Relaxed structures from a DFT study of interstitial O at the coincidence interface of Si-terminated CoSi2(111) with Ta-terminated WC-type TaN(0001)

They can include metastable forms and reference structures, such as a clean host or a free molecule. Learned potentials proposed many of the starting structures, and made any amorphous part.

A slab (Co35N36OSi70Ta48), relaxed in r2SCAN with the first 45 atoms held:
190
Lattice="9.3964 3.255 0 -7.5171 6.51 0 0 0 37.41" pbc="T T F"
N -0.974 2.744 13.722
N -3.788 3.32 13.722
N 6.529 3.841 13.749
N 0.934 4.908 13.749
N -1.882 5.469 13.722
N -4.71 6.039 13.749
N -0.03 0.044 13.817
N 4.682 1.687 13.768
N 1.865 2.205 13.768
N 3.722 4.386 13.768
N 2.799 7.108 13.817
N -0.016 7.635 13.817
Ta -1.312 1.146 15.223
Ta 0.571 3.227 15.17
Ta -2.215 3.844 15.227
Ta -5.002 4.412 15.223
Ta 5.255 4.995 15.17
Ta -0.329 5.974 15.223
Ta -3.073 6.565 15.17
Ta 1.574 0.55 15.258
Ta 6.261 2.263 15.258
Ta 3.423 2.759 15.314
Ta 2.434 5.465 15.258
Ta 1.544 8.184 15.473
Si -0.207 0.553 17.38
Si 5.188 3.728 17.352
Si 1.702 3.803 17.352
Si 3.328 7.006 17.38
Si -0.368 7.228 17.38
Si -4.138 7.257 17.352
Si -2.215 3.844 17.686
Co -0.345 2.753 17.779
Co 7.234 2.831 17.846
Co -5.937 5.933 17.846
Co -2.204 6.009 17.779
Co 1.456 6.023 17.846
Co 5.302 6.026 17.779
Co 3.423 2.759 18.279
Si 1.526 1.652 18.813
Si -0.294 4.922 18.784
Si 7.155 4.897 18.784
Si -4.108 4.968 18.784
Si 3.413 4.956 18.813
Si -2.187 8.18 18.813
Si 1.544 8.184 18.778
Ta -0.594 5.481 5.009
O 0.85 6.683 5.436
Ta 1.579 0.597 6.514
Ta 3.416 2.765 6.506
Ta 0.564 3.357 6.519
Ta -2.224 3.85 6.541
Ta 8.118 4.349 6.504
Ta -5.02 4.39 6.527
Ta 5.282 4.907 6.51
Ta 2.364 5.471 6.493
Ta -3.039 6.472 6.495
Ta 1.583 8.203 6.541
Ta -1.256 8.662 6.527
N -0.019 0.065 7.987
N 4.695 1.672 7.976
N 1.877 2.2 7.976
N -0.961 2.754 7.993
N 6.549 3.843 7.969
N 3.72 4.38 7.959
N 0.969 4.888 8.03
N -4.724 6.009 7.982
N 5.584 6.536 7.99
N 2.793 7.111 7.996
N 0.001 7.718 8.03
N -1.967 5.439 8.052
Ta -0.334 6.018 9.325
Ta 1.548 0.59 9.418
Ta -1.275 1.137 9.415
Ta 6.252 2.221 9.415
Ta 3.429 2.752 9.409
Ta 0.614 3.301 9.408
Ta -2.224 3.842 9.412
Ta -5.043 4.384 9.421
Ta 5.294 4.925 9.408
Ta 2.482 5.465 9.411
Ta -3.157 6.551 9.405
Ta 1.539 8.196 9.433
N -0.023 0.046 10.889
N 4.678 1.679 10.874
N 1.863 2.212 10.873
N -0.963 2.753 10.869
N -3.788 3.302 10.868
N 6.554 3.844 10.869
N 3.73 4.384 10.871
N 0.917 4.933 10.853
N -1.892 5.474 10.851
N -4.723 6.016 10.871
N 2.792 7.103 10.892
N -0.018 7.64 10.874
Ta 1.541 0.589 12.333
Ta -1.28 1.124 12.322
Ta 6.244 2.213 12.329
Ta 3.424 2.758 12.331
Ta 0.607 3.299 12.302
Ta -2.214 3.845 12.299
Ta -5.04 4.395 12.323
Ta 5.296 4.928 12.306
Ta 2.482 5.474 12.329
Ta -0.326 6.014 12.301
Ta -3.15 6.561 12.302
Ta 1.542 8.184 12.375
Si -0.34 2.749 20.259
Si 7.189 2.764 20.268
Si -5.972 6.006 20.268
Si -2.203 6.015 20.258
Si 1.538 6.018 20.268
Si 5.297 6.024 20.259
Si 3.424 2.759 20.471
Co -4.085 4.933 21.032
Co -0.336 4.92 21.032
Co 7.175 4.934 21.032
Co 1.544 8.184 21.037
Co 1.509 1.654 21.07
Co 3.423 4.97 21.071
Co -2.179 8.164 21.07
Si -0.363 0.578 21.844
Si -2.214 3.843 21.833
Si 1.537 3.846 21.844
Si 5.309 3.849 21.844
Si -4.092 7.091 21.844
Si -0.311 7.08 21.844
Si 3.428 7.128 21.844
Si 1.541 1.671 23.378
Si -4.09 4.931 23.354
Si -0.333 4.926 23.354
Si 3.426 4.935 23.379
Si 7.181 4.93 23.354
Si -2.208 8.181 23.378
Si 1.546 8.184 23.36
Co -0.342 0.587 24.134
Co -2.213 3.843 24.127
Co 1.545 3.843 24.134
Co 5.305 3.843 24.134
Co -4.092 7.098 24.133
Co -0.327 7.092 24.134
Co 3.428 7.107 24.134
Si -0.337 2.758 24.883
Si 3.424 2.757 24.892
Si 7.18 2.753 24.888
Si -5.975 6.017 24.888
Si -2.213 6.01 24.883
Si 1.55 6.012 24.888
Si 5.304 6.014 24.884
Si -0.335 0.584 26.439
Si -2.211 3.84 26.435
Si 1.548 3.84 26.437
Si 5.305 3.839 26.437
Si -4.091 7.096 26.437
Si -0.33 7.092 26.439
Si 3.428 7.098 26.439
Co -0.332 2.754 27.187
Co 3.426 2.754 27.193
Co 7.184 2.751 27.19
Co -5.972 6.012 27.19
Co -2.212 6.01 27.186
Co 1.551 6.009 27.19
Co 5.306 6.009 27.187
Si 1.548 1.669 27.976
Si -4.09 4.924 27.97
Si -0.33 4.923 27.97
Si 3.429 4.921 27.977
Si 7.185 4.921 27.97
Si -2.212 8.177 27.976
Si 1.548 8.178 27.975
Si -0.331 2.754 29.491
Si 3.426 2.754 29.493
Si 7.184 2.753 29.493
Si -5.97 6.01 29.493
Si -2.212 6.011 29.491
Si 1.548 6.009 29.493
Si 5.305 6.008 29.491
Co 1.547 1.668 30.263
Co -4.09 4.922 30.256
Co -0.332 4.922 30.255
Co 3.428 4.923 30.264
Co 7.186 4.923 30.256
Co -2.211 8.177 30.263
Co 1.548 8.178 30.261
Si -0.333 0.582 30.915
Si -2.211 3.837 30.909
Si 1.547 3.839 30.915
Si 5.307 3.838 30.915
Si -4.091 7.092 30.915
Si -0.331 7.092 30.914
Si 3.428 7.094 30.915

A slab (Co35N36OSi70Ta48), relaxed in r2SCAN with the first 45 atoms held:
190
Lattice="9.3964 3.255 0 -7.5171 6.51 0 0 0 37.41" pbc="T T F"
N -0.974 2.744 13.722
N -3.788 3.32 13.722
N 6.529 3.841 13.749
N 0.934 4.908 13.749
N -1.882 5.469 13.722
N -4.71 6.039 13.749
N -0.03 0.044 13.817
N 4.682 1.687 13.768
N 1.865 2.205 13.768
N 3.722 4.386 13.768
N 2.799 7.108 13.817
N -0.016 7.635 13.817
Ta -1.312 1.146 15.223
Ta 0.571 3.227 15.17
Ta -2.215 3.844 15.227
Ta -5.002 4.412 15.223
Ta 5.255 4.995 15.17
Ta -0.329 5.974 15.223
Ta -3.073 6.565 15.17
Ta 1.574 0.55 15.258
Ta 6.261 2.263 15.258
Ta 3.423 2.759 15.314
Ta 2.434 5.465 15.258
Ta 1.544 8.184 15.473
Si -0.207 0.553 17.38
Si 5.188 3.728 17.352
Si 1.702 3.803 17.352
Si 3.328 7.006 17.38
Si -0.368 7.228 17.38
Si -4.138 7.257 17.352
Si -2.215 3.844 17.686
Co -0.345 2.753 17.779
Co 7.234 2.831 17.846
Co -5.937 5.933 17.846
Co -2.204 6.009 17.779
Co 1.456 6.023 17.846
Co 5.302 6.026 17.779
Co 3.423 2.759 18.279
Si 1.526 1.652 18.813
Si -0.294 4.922 18.784
Si 7.155 4.897 18.784
Si -4.108 4.968 18.784
Si 3.413 4.956 18.813
Si -2.187 8.18 18.813
Si 1.544 8.184 18.778
O 0.032 7.917 5.109
Ta -0.341 6.001 5.231
Ta 1.557 0.58 6.513
Ta -1.266 1.175 6.518
Ta 6.265 2.192 6.501
Ta 3.409 2.756 6.51
Ta 0.605 3.385 6.52
Ta -2.184 3.922 6.517
Ta -5.024 4.378 6.51
Ta 5.285 4.925 6.51
Ta 2.36 5.464 6.539
Ta -3.045 6.505 6.534
Ta 1.513 8.169 6.505
N -0.013 0.058 7.979
N 4.692 1.669 7.977
N 1.87 2.206 7.979
N -0.961 2.762 7.99
N -3.798 3.298 7.976
N 6.551 3.86 7.974
N 3.736 4.379 7.976
N -4.726 6.008 7.976
N 2.778 7.1 7.982
N -0.006 7.716 8.033
N 0.966 4.881 8.066
N -1.962 5.446 8.06
Ta -0.334 6.017 9.342
Ta 1.547 0.586 9.414
Ta -1.274 1.135 9.411
Ta 6.252 2.224 9.412
Ta 3.43 2.754 9.411
Ta 0.613 3.297 9.414
Ta -2.224 3.844 9.409
Ta -5.045 4.386 9.41
Ta 5.296 4.929 9.407
Ta 2.482 5.467 9.42
Ta -3.155 6.552 9.412
Ta 1.538 8.195 9.423
N -0.023 0.045 10.886
N 4.68 1.679 10.876
N 1.863 2.211 10.873
N -0.964 2.752 10.871
N -3.789 3.305 10.864
N 6.555 3.845 10.868
N 3.732 4.383 10.874
N 0.917 4.931 10.862
N -1.893 5.473 10.856
N -4.724 6.014 10.87
N 2.791 7.105 10.891
N -0.018 7.642 10.874
Ta 1.541 0.588 12.332
Ta -1.28 1.124 12.321
Ta 6.245 2.213 12.328
Ta 3.424 2.758 12.332
Ta 0.607 3.298 12.304
Ta -2.215 3.845 12.299
Ta -5.04 4.395 12.321
Ta 5.297 4.929 12.305
Ta 2.483 5.475 12.33
Ta -0.326 6.014 12.304
Ta -3.151 6.561 12.303
Ta 1.543 8.184 12.372
Si -0.34 2.751 20.259
Si 7.189 2.765 20.268
Si -5.972 6.008 20.268
Si -2.203 6.016 20.259
Si 1.537 6.019 20.268
Si 5.296 6.025 20.259
Si 3.424 2.762 20.471
Co -4.086 4.934 21.032
Co -0.337 4.922 21.032
Co 7.175 4.936 21.032
Co 1.544 8.186 21.038
Co 1.509 1.655 21.071
Co 3.423 4.972 21.071
Co -2.179 8.166 21.07
Si -0.363 0.58 21.845
Si -2.215 3.845 21.834
Si 1.537 3.848 21.845
Si 5.308 3.851 21.845
Si -4.092 7.093 21.844
Si -0.312 7.082 21.845
Si 3.428 7.13 21.845
Si 1.54 1.675 23.379
Si -4.09 4.934 23.355
Si -0.334 4.93 23.355
Si 3.425 4.938 23.38
Si 7.18 4.934 23.355
Si -2.208 8.184 23.379
Si 1.545 8.188 23.36
Co -0.343 0.59 24.135
Co -2.214 3.847 24.127
Co 1.545 3.847 24.135
Co 5.304 3.846 24.134
Co -4.093 7.101 24.134
Co -0.328 7.095 24.135
Co 3.427 7.11 24.135
Si -0.338 2.761 24.884
Si 3.424 2.761 24.893
Si 7.18 2.757 24.89
Si -5.975 6.02 24.89
Si -2.213 6.014 24.884
Si 1.549 6.016 24.89
Si 5.304 6.018 24.885
Si -0.336 0.588 26.441
Si -2.212 3.844 26.437
Si 1.547 3.844 26.439
Si 5.304 3.843 26.439
Si -4.092 7.101 26.438
Si -0.331 7.097 26.44
Si 3.427 7.103 26.44
Co -0.333 2.759 27.188
Co 3.425 2.759 27.194
Co 7.183 2.756 27.191
Co -5.973 6.017 27.192
Co -2.213 6.014 27.188
Co 1.55 6.014 27.191
Co 5.305 6.014 27.188
Si 1.547 1.674 27.978
Si -4.092 4.929 27.971
Si -0.331 4.928 27.971
Si 3.428 4.926 27.978
Si 7.184 4.926 27.972
Si -2.213 8.182 27.978
Si 1.547 8.182 27.977
Si -0.332 2.758 29.493
Si 3.425 2.759 29.495
Si 7.183 2.758 29.494
Si -5.972 6.015 29.494
Si -2.213 6.015 29.492
Si 1.547 6.014 29.494
Si 5.303 6.013 29.492
Co 1.545 1.673 30.265
Co -4.091 4.927 30.258
Co -0.333 4.927 30.257
Co 3.426 4.928 30.265
Co 7.184 4.927 30.258
Co -2.212 8.182 30.265
Co 1.547 8.182 30.263
Si -0.334 0.587 30.916
Si -2.212 3.842 30.911
Si 1.546 3.844 30.916
Si 5.305 3.843 30.916
Si -4.093 7.097 30.916
Si -0.333 7.096 30.916
Si 3.426 7.099 30.916

A slab (Co35N36Si70Ta48), relaxed in r2SCAN with the first 45 atoms held:
189
Lattice="9.3964 3.255 0 -7.5171 6.51 0 0 0 37.41" pbc="T T F"
N -0.974 2.744 13.722
N -3.788 3.32 13.722
N 6.529 3.841 13.749
N 0.934 4.908 13.749
N -1.882 5.469 13.722
N -4.71 6.039 13.749
N -0.03 0.044 13.817
N 4.682 1.687 13.768
N 1.865 2.205 13.768
N 3.722 4.386 13.768
N 2.799 7.108 13.817
N -0.016 7.635 13.817
Ta -1.312 1.146 15.223
Ta 0.571 3.227 15.17
Ta -2.215 3.844 15.227
Ta -5.002 4.412 15.223
Ta 5.255 4.995 15.17
Ta -0.329 5.974 15.223
Ta -3.073 6.565 15.17
Ta 1.574 0.55 15.258
Ta 6.261 2.263 15.258
Ta 3.423 2.759 15.314
Ta 2.434 5.465 15.258
Ta 1.544 8.184 15.473
Si -0.207 0.553 17.38
Si 5.188 3.728 17.352
Si 1.702 3.803 17.352
Si 3.328 7.006 17.38
Si -0.368 7.228 17.38
Si -4.138 7.257 17.352
Si -2.215 3.844 17.686
Co -0.345 2.753 17.779
Co 7.234 2.831 17.846
Co -5.937 5.933 17.846
Co -2.204 6.009 17.779
Co 1.456 6.023 17.846
Co 5.302 6.026 17.779
Co 3.423 2.759 18.279
Si 1.526 1.652 18.813
Si -0.294 4.922 18.784
Si 7.155 4.897 18.784
Si -4.108 4.968 18.784
Si 3.413 4.956 18.813
Si -2.187 8.18 18.813
Si 1.544 8.184 18.778
Ta -0.334 6.022 5.302
Ta 1.543 0.587 6.504
Ta -1.275 1.128 6.505
Ta 3.42 2.76 6.505
Ta 0.604 3.4 6.521
Ta -2.178 3.935 6.517
Ta -5.033 4.387 6.505
Ta 5.301 4.927 6.5
Ta 2.384 5.459 6.524
Ta -3.068 6.508 6.52
Ta 1.46 8.134 6.53
Ta -1.214 8.647 6.525
N -0.021 0.057 7.975
N 4.688 1.665 7.988
N 1.867 2.208 7.97
N -0.959 2.773 7.986
N -3.795 3.298 7.967
N 6.558 3.855 7.97
N 3.744 4.377 7.971
N -4.733 6.009 7.97
N 2.779 7.095 7.994
N 0.972 4.883 8.065
N -1.967 5.449 8.06
N -0.007 7.711 8.071
Ta -0.334 6.015 9.349
Ta 1.543 0.588 9.409
Ta -1.273 1.139 9.408
Ta 6.248 2.223 9.419
Ta 3.43 2.753 9.408
Ta 0.613 3.298 9.411
Ta -2.224 3.845 9.406
Ta -5.045 4.384 9.408
Ta 5.301 4.929 9.402
Ta 2.486 5.464 9.418
Ta -3.16 6.551 9.41
Ta 1.541 8.193 9.43
N -0.023 0.046 10.886
N 4.677 1.679 10.878
N 1.863 2.21 10.872
N -0.964 2.753 10.869
N -3.789 3.305 10.862
N 6.555 3.846 10.868
N 3.735 4.383 10.871
N 0.918 4.931 10.862
N -1.894 5.473 10.857
N -4.726 6.014 10.867
N 2.793 7.104 10.892
N -0.018 7.641 10.881
Ta 1.541 0.589 12.331
Ta -1.28 1.124 12.32
Ta 6.245 2.214 12.33
Ta 3.424 2.758 12.331
Ta 0.607 3.298 12.303
Ta -2.215 3.845 12.298
Ta -5.04 4.395 12.32
Ta 5.297 4.929 12.304
Ta 2.484 5.474 12.33
Ta -0.326 6.014 12.305
Ta -3.151 6.561 12.303
Ta 1.543 8.184 12.375
Si -0.34 2.746 20.259
Si 7.189 2.76 20.268
Si -5.972 6.003 20.268
Si -2.203 6.011 20.258
Si 1.537 6.014 20.268
Si 5.297 6.02 20.26
Si 3.424 2.755 20.471
Co -4.085 4.929 21.032
Co -0.337 4.917 21.032
Co 7.175 4.93 21.032
Co 1.544 8.18 21.037
Co 1.509 1.649 21.07
Co 3.423 4.966 21.071
Co -2.179 8.16 21.07
Si -0.363 0.573 21.844
Si -2.215 3.839 21.833
Si 1.536 3.842 21.844
Si 5.308 3.844 21.844
Si -4.092 7.087 21.844
Si -0.312 7.076 21.844
Si 3.428 7.124 21.844
Si 1.54 1.664 23.378
Si -4.09 4.924 23.354
Si -0.334 4.92 23.354
Si 3.425 4.928 23.379
Si 7.18 4.923 23.355
Si -2.208 8.174 23.378
Si 1.545 8.178 23.36
Co -0.343 0.58 24.135
Co -2.214 3.836 24.127
Co 1.545 3.836 24.134
Co 5.304 3.836 24.134
Co -4.093 7.09 24.133
Co -0.328 7.084 24.134
Co 3.427 7.1 24.135
Si 3.424 2.749 24.892
Si 7.18 2.745 24.889
Si -0.338 2.75 24.883
Si -5.976 6.009 24.889
Si -2.213 6.003 24.884
Si 1.549 6.005 24.888
Si 5.304 6.006 24.884
Si -0.336 0.575 26.44
Si -2.212 3.831 26.436
Si 1.547 3.831 26.438
Si 5.304 3.83 26.438
Si -4.093 7.087 26.437
Si -0.331 7.083 26.439
Si 3.427 7.089 26.439
Co -0.334 2.745 27.187
Co 3.425 2.745 27.193
Co 7.182 2.742 27.19
Co -5.973 6.003 27.19
Co -2.213 6 27.187
Co 1.549 6 27.19
Co 5.305 6 27.187
Si 1.547 1.66 27.977
Si -4.092 4.915 27.971
Si -0.331 4.913 27.97
Si 3.428 4.912 27.977
Si 7.184 4.911 27.97
Si -2.213 8.168 27.977
Si 1.547 8.168 27.976
Si -0.333 2.743 29.491
Si 3.425 2.744 29.494
Si 7.183 2.743 29.493
Si -5.972 6 29.493
Si -2.213 6 29.491
Si 1.547 5.998 29.493
Si 5.304 5.998 29.491
Co 1.545 1.658 30.264
Co -4.091 4.912 30.256
Co -0.333 4.912 30.256
Co 3.426 4.913 30.264
Co 7.184 4.912 30.256
Co -2.212 8.166 30.263
Co 1.547 8.167 30.261
Si -0.334 0.572 30.915
Si -2.213 3.827 30.91
Si 1.546 3.828 30.915
Si 5.305 3.827 30.915
Si -4.093 7.082 30.915
Si -0.333 7.081 30.914
Si 3.426 7.083 30.915
